Relaxed structures: amorphous Ge39As23Se31Te7

A learned potential made each cell by melting and quenching, and DFT then relaxed it at 0 K.

A cell of the glass, with its volume free (As22Ge38Se30Te7), relaxed in r2SCAN+rVV10:
97
Lattice="13.8485 0 0 0 13.8485 0 0 0 13.8485" pbc="T T T"
Se 12.929 4.704 0.257
Ge 1.349 10.618 0.251
As 11.689 11.68 0.343
As 10.341 13.76 0.544
Ge 0.848 6.81 0.557
Ge 4.111 4.819 0.794
Se 3.335 2.564 0.953
As 9.791 3.841 1.172
As 4.776 8.387 1.196
Ge 7.638 2.658 1.473
As 12.239 1.056 1.607
As 3.054 6.766 1.926
Se 4.328 12.69 2.018
Ge 6.073 4.436 2.149
Se 7.888 11.046 2.071
Se 10.708 7.642 2.201
Ge 13.017 4.147 2.644
Ge 9.141 13.05 2.609
Ge 9.35 5.757 2.693
As 7.101 6.542 2.722
Ge 1.15 11.005 2.696
As 11.018 2.723 2.987
Se 12.874 9.935 2.999
Se 7.612 0.968 3.214
Ge 5.939 11.55 3.343
Se 1.137 3.015 3.42
Ge 4.83 9.365 3.487
As 13.743 6.225 3.6
Se 0.574 13.082 3.752
Se 5.104 3.811 4.202
Ge 11.648 7.129 4.337
Ge 3.048 6.41 4.46
Se 2.73 10.286 4.485
Ge 12.651 11.714 4.592
Ge 10.23 12.25 4.759
Se 10.095 5.403 4.972
As 1.458 8.247 5.044
Ge 6.731 5.554 5.087
As 5.114 7.565 5.168
Se 4.103 0.219 5.308
Ge 1.179 4.724 5.265
As 9.342 10.057 5.702
Ge 6.007 12.509 5.651
Se 12.553 2.745 6.122
Ge 11.533 8.899 6.065
Se 9.905 0.248 6.174
Ge 0.995 1.843 6.487
Se 13.232 10.522 6.576
Se 7.089 2 6.994
Ge 4.698 1.604 7.157
Ge 7.82 13.419 7.343
Ge 4.575 8.553 7.384
Se 5.384 10.847 7.355
Te 3.948 4.136 7.586
Te 1.976 7.991 7.583
Ge 2.78 12.513 7.648
Se 0.406 13.616 7.55
Se 7.662 7.185 7.8
As 9.06 10.708 8.075
Te 11.684 7.44 8.212
Ge 11.982 3.123 8.37
As 11.158 12.014 8.469
Te 9.591 4.29 8.645
Ge 1.577 2.823 8.888
Ge 9.359 8.377 8.944
Se 4.069 0.397 9.045
Se 13.696 4.516 9.348
Ge 5.676 7.304 9.334
Ge 7.541 2.396 9.449
As 5.669 4.255 9.588
As 9.732 13.748 9.559
Ge 11.755 1.292 10.017
Te 2.223 11.121 10.204
As 12.178 10.667 10.277
As 0.302 0.77 10.351
Te 6.391 9.314 11.026
As 3.888 3.47 11.121
Ge 10.561 5.139 11.096
Ge 0.056 12.237 11.126
Ge 8.617 8.008 11.295
Ge 3.382 8.748 11.256
Te 8.539 12.495 11.507
Se 10.711 2.536 11.86
Se 8.235 5.731 11.904
Se 2.037 6.636 12.102
Ge 10.604 11.017 12.09
As 4.252 5.609 12.304
Se 0.777 1.923 12.425
Se 3.837 13.591 12.365
Ge 4.656 1.886 12.929
Se 9.944 8.905 13.004
Se 7.073 1.989 13.077
Ge 12.573 2.46 13.446
As 3.641 10.035 13.454
Se 13.647 8.938 13.58
As 0.057 12.671 13.562
Ge 5.344 12.06 13.677

A cell of the glass, with its volume free (As24Ge40Se32Te7), relaxed in r2SCAN+rVV10:
103
Lattice="14.1415 0 0 0 14.1415 0 0 0 14.1415" pbc="T T T"
Se 9.656 5.027 0.226
Ge 5.869 5.459 0.21
Se 4.519 7.428 0.274
Ge 4.169 3.607 0.402
Ge 9.147 1.476 0.517
Se 2.912 11.216 0.461
Se 11.221 0.068 0.709
As 10.568 11.921 0.683
Ge 6.173 9.064 0.843
As 1.789 4.008 0.853
Se 7.384 13.809 0.919
Se 8.253 8.046 1.447
Se 4.135 1.371 1.52
As 12.947 3.842 1.648
Ge 7.812 5.693 1.69
As 13.288 6.324 1.816
As 1.604 6.19 2.03
Se 14.014 9.881 2.032
Ge 10.619 4.198 2.208
Ge 8.573 12.154 2.228
Ge 12.089 11.274 2.536
Ge 6.66 10.573 2.828
Ge 6.063 0.492 2.983
Se 9.227 2.418 2.985
Se 1.677 13.778 3.237
Se 4.879 12.201 3.269
Se 11.106 9.364 3.56
Ge 2.734 1.836 3.676
Te 4.909 4.544 3.672
As 12.163 13.403 3.817
Se 10.388 5.875 3.933
As 13.7 3.459 3.956
Ge 7.763 4.538 4.054
As 1.363 5.209 4.301
Se 8.595 13.346 4.293
Se 3.289 8.346 4.805
As 13.911 7.06 4.897
Ge 0.146 13.062 4.92
Ge 12.348 5.205 5.09
Ge 7.485 9.714 5.058
As 7.257 7.231 5.241
Ge 4.874 6.585 5.28
Te 0.708 10.523 5.324
Ge 9.923 10.279 5.41
Ge 4.417 0.962 5.48
Ge 10.582 12.73 5.602
Ge 4.67 12.566 5.742
Se 2.366 1.57 6.814
Se 6.183 1.841 6.778
As 2.548 11.594 6.772
Se 12.204 1.973 6.908
Se 10.963 8.805 7.043
Te 6.358 11.027 7.005
Ge 2.49 7.882 7.071
Ge 1.167 13.678 7.146
As 0.079 7.293 7.323
Ge 12.287 4.321 7.37
As 3.914 5.887 7.467
Ge 7.664 6.793 7.616
Se 8.339 4.511 7.718
As 9.498 13.52 7.957
Se 0.305 5.005 8.147
As 2.984 9.911 8.57
Ge 9.368 8.198 8.669
As 11.445 12.085 8.682
Ge 11.1 1.124 8.843
Se 4.223 13.29 8.843
Ge 4.829 1.669 8.879
Ge 10.405 4.714 8.914
Te 5.522 7.197 9.048
As 0.67 10.424 9.371
Ge 0.554 13.939 9.554
Se 1.319 2.038 9.89
As 8.335 9.974 9.981
Ge 7.974 13.436 10.075
Se 7.109 1.61 10.179
As 12.364 13.774 10.259
Te 10.62 6.783 10.399
Ge 5.714 12.419 10.491
Ge 4.581 4.232 10.581
Te 10.566 2.854 10.671
As 13.968 8.574 10.719
Ge 10.385 11.114 10.663
Se 2.569 5.59 11.141
Ge 1.271 12.107 11.085
As 4.972 10.133 11.28
Ge 12.343 10.08 11.858
Te 6.917 4.984 11.993
Se 8.088 8.719 12.031
Se 9.344 12.879 11.991
Se 0.682 2.059 12.189
Se 13.078 5.202 12.287
Se 4.19 2.502 12.373
Ge 3.407 11.706 12.35
Se 4.959 13.479 12.53
Ge 6.722 2.266 12.603
Ge 1.151 4.378 12.618
As 1.188 8.315 12.77
As 13.59 12.025 12.809
As 6.752 10.502 13.01
Se 11.423 8.574 13.471
Ge 13.348 7.14 13.653
Ge 0.748 10.396 14.043

A cell of the glass, with its volume free (As22Ge38Se30Te7), relaxed in r2SCAN+rVV10:
97
Lattice="13.7798 0 0 0 13.7798 0 0 0 13.7798" pbc="T T T"
Se 9.085 6.363 0.065
Se 11.102 10.436 0.102
Ge 8.167 4.096 0.159
Ge 8.756 10.707 0.19
Se 5.846 4.486 0.63
Ge 0.514 12.265 0.609
Se 0.599 9.955 1.233
Se 4.213 11.605 1.28
Se 12.827 6.377 1.406
As 9.787 2.777 1.47
Ge 8.584 0.556 2.102
Se 8.458 9.765 2.327
Ge 11.743 0.689 2.386
Te 3.189 7.514 2.397
Ge 6.148 8.867 2.424
Ge 2.623 10.213 2.453
Se 0.303 13.478 2.742
Se 10.159 12.709 2.88
Se 2.986 3.741 2.972
As 10.979 6.564 2.964
Ge 0.645 6.855 3.119
Se 7.077 6.743 3.331
Ge 10.55 4.163 3.417
As 12.777 2.966 3.508
As 7.015 3.226 3.55
Se 6.786 0.853 3.654
As 12.26 10.052 4.003
Ge 0.935 4.55 4.131
Ge 4.767 3.8 4.643
As 2.522 11.381 4.665
Ge 0.019 11.887 4.707
Se 5.826 10.141 4.818
As 0.074 8.43 4.919
Ge 5.482 6.133 4.989
As 3.261 7.196 5.002
Ge 12.102 6.669 5.215
As 8.899 3.866 5.276
As 9.801 1.562 5.365
As 12.172 2.125 5.789
Ge 3.746 9.483 5.805
As 10.039 7.669 6.242
Ge 11.041 9.893 6.168
Ge 2.867 0.242 6.256
Se 9.343 11.565 6.34
Se 1.645 4.078 6.373
Ge 7.381 8.831 6.479
Ge 12.88 13.555 6.456
Ge 4.131 2.439 6.646
Se 6.571 6.493 7.008
As 11.839 4.95 7.323
Se 6.421 2.574 7.368
Ge 7.013 0.163 7.613
Ge 10.718 12.943 7.746
As 9.415 1.261 7.771
Se 12.845 10.219 7.785
As 1.362 7.332 7.922
Te 4.415 12.671 7.941
Te 0.973 0.422 8.109
Ge 0.388 5.084 8.197
Ge 4.22 9.094 8.27
As 11.072 7.072 8.463
Se 6.487 9.708 8.6
Ge 10.994 2.928 8.733
As 3.698 6.699 8.661
Te 3.801 3.039 9.232
As 2.414 10.465 9.374
As 8.959 6.387 9.636
Se 10.021 11.816 9.888
Ge 1.359 3.666 10.039
As 0.943 8.544 10.023
Ge 12.015 10.508 10.036
Se 7.123 0.4 10.117
Se 11.947 1.222 10.18
Ge 9.962 4.3 10.51
Ge 4.904 13.387 10.467
Ge 2.768 7.2 10.923
Se 13.624 11.963 11.051
Se 6.154 6.206 11.207
Te 12.137 8.22 11.417
Se 5.571 11.304 11.377
Ge 13.314 2.72 11.466
Ge 3.353 10.553 11.645
Ge 9.645 0.585 11.659
Ge 9.565 7.602 11.727
Se 8.243 3.042 11.759
Ge 5.128 4.113 11.942
Se 3.281 0.514 12.031
Se 11.85 4.623 11.971
Se 7.894 9.336 12.112
Te 2.183 5.041 12.243
Se 3.698 8.454 12.731
Ge 12.265 12.37 13.035
Ge 2.729 12.288 13.274
Ge 6.498 7.066 13.516
As 11.571 0.881 13.633
As 0.03 1.744 13.599
Te 7.654 13.153 13.677

A cell of the glass, with its volume free (As24Ge40Se32Te7), relaxed in r2SCAN+rVV10:
103
Lattice="13.9908 0 0 0 13.9908 0 0 0 13.9908" pbc="T T T"
As 12.73 0.161 0.029
Ge 9.102 6.207 0.449
Ge 1.139 9.112 0.383
Te 6.156 6.06 0.522
Se 3.253 11.746 0.83
Ge 4.895 8.442 0.872
Se 2.763 7.209 0.971
Se 9.024 8.676 0.978
Se 10.581 2.816 1.166
As 7.968 0.235 1.612
Ge 2.187 3.666 1.64
As 5.832 1.438 1.66
Se 1.945 1.157 1.762
Se 13.876 4.124 1.768
Ge 4.027 13.712 1.932
Ge 13.512 6.585 2.157
Se 11.039 5.945 2.488
As 11.463 11.626 2.585
Ge 9.1 2.029 2.907
Ge 10.149 8.12 3.022
As 5.291 9.108 3.222
Se 7.467 11.444 3.221
Se 3.677 4.47 3.34
As 12.154 9.469 3.468
As 7.43 3.676 3.601
As 6.59 7.039 3.61
As 13.512 12.668 3.571
Se 12.597 0.908 3.674
As 2.956 8.737 3.969
As 3.466 12.556 3.997
As 5.705 1.963 4.107
Ge 9.593 12.293 4.133
Ge 0.647 2.288 4.599
Ge 10.263 0.682 4.677
Ge 3.195 6.404 4.766
Ge 5.83 12.306 4.833
As 8.43 8.152 4.853
As 7.051 0.358 5.507
Te 2.444 0.457 5.566
As 5.412 6.706 5.732
As 8.329 3.765 5.894
Ge 11.79 10.044 5.879
Ge 9.197 6.085 5.976
Te 11.764 6.079 6.015
Se 0.491 8.186 6.032
Ge 13.415 11.967 5.961
Se 9.658 11.105 6.167
As 1.287 5.934 6.283
Ge 3.153 9.744 6.316
Se 5.512 10.653 6.512
Ge 6.179 4.594 6.74
Se 4.546 2.927 6.995
As 10.283 0.697 7.13
As 1.626 11.641 7.166
Te 13.922 2.352 7.286
Ge 12.625 13.986 7.284
Ge 11.208 3.178 7.444
Ge 5.704 0.86 7.54
Ge 12.441 8.231 7.575
Ge 3.799 13.299 8.195
Se 3.628 8.47 8.344
As 8.776 6.169 8.425
Ge 2.128 6.618 8.506
As 6.329 6.078 8.661
Se 9.017 8.539 8.654
Ge 12.392 11.044 9.03
Se 0.795 10.469 9.084
As 7.437 1.265 9.297
Se 9.158 11.855 9.561
Se 12.877 13.561 9.684
Se 3.001 1.047 9.799
Te 2.897 4.488 9.824
Se 5.102 11.858 9.849
Ge 10.568 0.634 9.949
Te 13.957 6.9 9.915
Te 11.426 3.302 10.256
Ge 7.134 13.012 10.304
Ge 5.458 4.582 10.408
Ge 8.921 4.409 10.533
Ge 8.502 8.359 11.012
Ge 6.08 2.238 11.104
Se 6.145 8.422 11.196
Se 11.939 9.708 11.176
Ge 9.712 10.497 11.43
Ge 3.364 13.204 11.419
Se 9.731 6.488 11.882
Ge 5.238 6.35 12.123
Ge 0.682 5.525 12.183
Se 2.446 9.359 12.169
Ge 2.791 6.903 12.487
As 10.678 0.001 12.558
As 5.098 0.583 12.67
Se 7.848 3.146 12.666
Se 7.038 13.194 12.693
Se 13.669 1.973 12.766
Se 13.808 12.281 12.978
Ge 2.021 1.333 13.123
Ge 4.62 10.419 13.11
Se 3.107 3.63 13.438
Se 9.913 11.841 13.472
Se 13.418 7.339 13.651
Ge 12.264 10.508 13.742
Ge 9.103 1.462 13.818

A cell of the glass, with its volume free (As22Ge38Se30Te7), relaxed in r2SCAN+rVV10:
97
Lattice="13.8826 0 0 0 13.8826 0 0 0 13.8826" pbc="T T T"
As 5.413 13.304 0.116
Se 0.101 2.446 0.336
As 5.224 5.13 0.505
Se 8.504 6.114 0.748
Te 2.932 0.035 0.836
Ge 2.123 11.48 0.971
Se 12.832 9.322 1.344
Ge 7.866 10.076 1.414
As 3.601 3.63 1.607
Te 3.89 9.685 1.66
Ge 5.766 11.465 1.704
Se 8.225 0.471 1.832
Ge 7.214 2.662 1.805
Ge 9.246 4.12 1.869
As 0.475 5.569 2.299
As 9.836 11.19 2.407
Ge 0.246 11.106 2.541
Ge 13.85 3.112 2.638
Se 7.1 8.304 2.877
As 2.848 5.551 2.964
Ge 10.894 9.076 3.008
Se 12.907 13.112 2.991
As 5.217 2.68 3.26
Ge 9.273 7.112 3.443
Se 11.821 2.334 3.581
Se 5.285 12.587 3.76
Se 1.713 2.045 3.917
Ge 10.611 4.432 3.998
Ge 7.514 13.415 3.952
Se 0.749 9.497 4.334
Se 5.987 4.639 4.418
As 12.34 6.142 4.513
Ge 8.645 11.345 4.553
Ge 2.22 4.151 4.923
Ge 12.218 9.378 5.092
Ge 6.912 9.547 5.169
As 13.419 13.663 5.3
Se 1.833 12.949 5.476
Se 7.431 1.011 5.772
Se 9.231 3.884 5.833
Ge 0.082 4.988 5.944
Te 9.147 8.165 6.009
Ge 12.205 11.629 6.095
Ge 4.398 4.28 6.162
Ge 1.539 10.798 6.379
Se 3.71 9.998 6.725
As 9.809 11.777 6.699
Ge 12.073 7.476 6.808
Se 4.52 6.516 6.978
Se 0.708 6.954 7.116
As 9.252 0.29 7.196
Se 12.525 3.454 7.191
Ge 9.946 5.602 7.385
Se 5.191 2.542 7.652
Se 13.625 10.805 7.926
As 2.014 4.084 8.419
Se 5.359 13.063 8.487
Se 0.912 0.72 8.585
Te 6.936 9.524 8.694
Ge 3.221 6.164 8.92
Ge 13.849 2.88 9.036
Ge 4.465 10.68 9.032
Ge 7.802 13.248 9.032
Te 8.101 4.79 9.118
Ge 3.807 2.955 9.567
As 8.73 11.062 9.795
Te 10.781 7.835 9.875
As 2.506 8.253 9.923
Se 11.599 12.904 10.139
Se 4.956 5.025 10.459
Se 1.683 11.678 10.698
Ge 5.166 13.782 10.82
Ge 1.359 0.16 10.891
Se 12.417 2.837 10.946
Te 7.447 1.115 10.963
Ge 8.863 6.394 10.983
Ge 0.822 7.207 11.367
Ge 12.84 0.536 11.538
As 3.407 1.484 11.563
As 1.532 4.893 11.825
Ge 12.392 7.774 11.871
As 3.891 8.229 12.019
As 7.171 7.725 12.074
Se 5.049 11.792 12.147
As 8.481 11.546 12.259
Ge 10.939 11.937 12.271
Ge 3.759 5.753 12.453
Ge 1.059 10.668 12.792
Ge 9.998 5.218 12.921
Ge 12.539 10.068 12.856
As 8.781 9.188 13.141
As 1.801 8.373 13.308
Se 6.368 3.205 13.455
Se 11.88 13.738 13.6
Se 10.201 3.001 13.836
Ge 0.18 4.815 13.835
As 12.025 6.292 13.776

A cell of the glass, with its volume free (As24Ge40Se32Te7), relaxed in r2SCAN+rVV10:
103
Lattice="13.9913 0 0 0 13.9913 0 0 0 13.9913" pbc="T T T"
Se 3.499 6.699 0.061
As 0.206 3.522 0.157
Te 0.281 8.162 0.592
As 0.755 13.626 0.857
Se 2.999 10.788 1.047
Se 6.517 12.181 1.02
As 7.294 6.604 1.082
Ge 10.39 8.115 1.143
As 11.001 1.371 1.233
As 12 3.605 1.411
As 8.111 8.868 1.528
Ge 5.365 0.154 1.622
Ge 12.851 10.355 1.873
Se 1.435 2.523 2.005
Te 6.916 2.286 2.136
Ge 12.725 0.035 2.334
Ge 4.801 4.167 2.414
Ge 2.297 8.561 2.382
Se 0.897 5.852 2.926
As 5.608 6.548 2.859
As 11.71 8.34 3.231
Se 11.403 12.218 3.285
Se 3.98 13.985 3.586
Ge 13.877 3.322 3.755
Se 0.976 10.33 3.903
As 9.815 4.365 3.954
Se 4.771 10.247 4.142
Se 7.694 12.86 4.341
Se 13.374 0.909 4.441
As 10.122 1.932 4.393
Ge 13.354 6.842 4.381
Ge 7.749 1.269 4.456
Se 3.928 3.945 4.724
Ge 2.98 6.3 4.778
Ge 6.924 6.95 4.922
Ge 5.352 12.485 4.851
As 7.977 9.258 4.967
Ge 13.18 12.104 5.046
Ge 11.75 5.15 5.326
Ge 10.34 8.555 5.299
Ge 1.54 3.425 5.699
Ge 0.14 8.876 5.651
Ge 8.587 5.324 5.91
Se 6.475 2.085 6.273
Ge 4.181 9.355 6.278
As 11.996 10.147 6.299
Se 5.098 7.1 6.493
Se 1.874 13.442 6.562
Se 1.646 5.538 6.745
As 10.286 1.692 6.824
As 10.449 6.627 6.809
Se 2.007 8.88 7.21
Ge 8.379 3.215 7.272
Te 12.213 3.39 7.266
As 5.57 12.728 7.318
Ge 7.583 9.665 7.423
Ge 13.634 13.084 7.701
As 9.33 11.303 7.916
As 5.311 10.448 8.132
Ge 1.185 2.618 8.162
Ge 3.467 13.647 8.255
Ge 8.107 13.437 8.63
Te 3.885 2.319 8.684
Se 7.679 7.662 8.717
Ge 12.364 9.852 8.744
Te 13.442 7.503 8.77
Se 0.111 11.332 9.319
Se 13.917 0.897 9.411
Se 7.881 3.409 9.607
Ge 11.436 6.044 9.844
Se 0.705 4.172 10.005
Te 3.866 6.199 10.017
Ge 9.733 7.942 9.983
As 10.286 10.377 9.969
Se 10.237 13.953 10.016
Se 3.04 12.766 10.394
Se 6.887 12.432 10.683
Ge 9.363 2.01 10.91
Ge 1.937 0.958 11.003
Ge 2.927 3.812 10.978
Ge 5.933 0.828 11.309
As 6.206 5.891 11.341
Se 2.372 9.402 11.401
As 11.314 3.139 11.909
Se 12.536 6.645 12.026
Ge 1.962 7.013 11.953
As 8.719 7.397 12.12
Ge 9.005 12.687 12.055
Se 5.913 9.459 12.396
Se 8.021 1.141 12.738
Se 5.96 3.914 12.72
As 11.682 0.845 12.941
As 0.093 1.243 13.105
Ge 8.399 9.733 13.11
Se 13.884 12.053 13.144
Ge 10.601 6.455 13.322
Ge 5.687 7.26 13.301
Ge 4.726 11.55 13.309
Ge 1.382 10.183 13.379
Te 4.033 0.883 13.514
Ge 3.696 3.972 13.815
As 10.121 4.109 13.854
Se 11.145 10.05 13.988
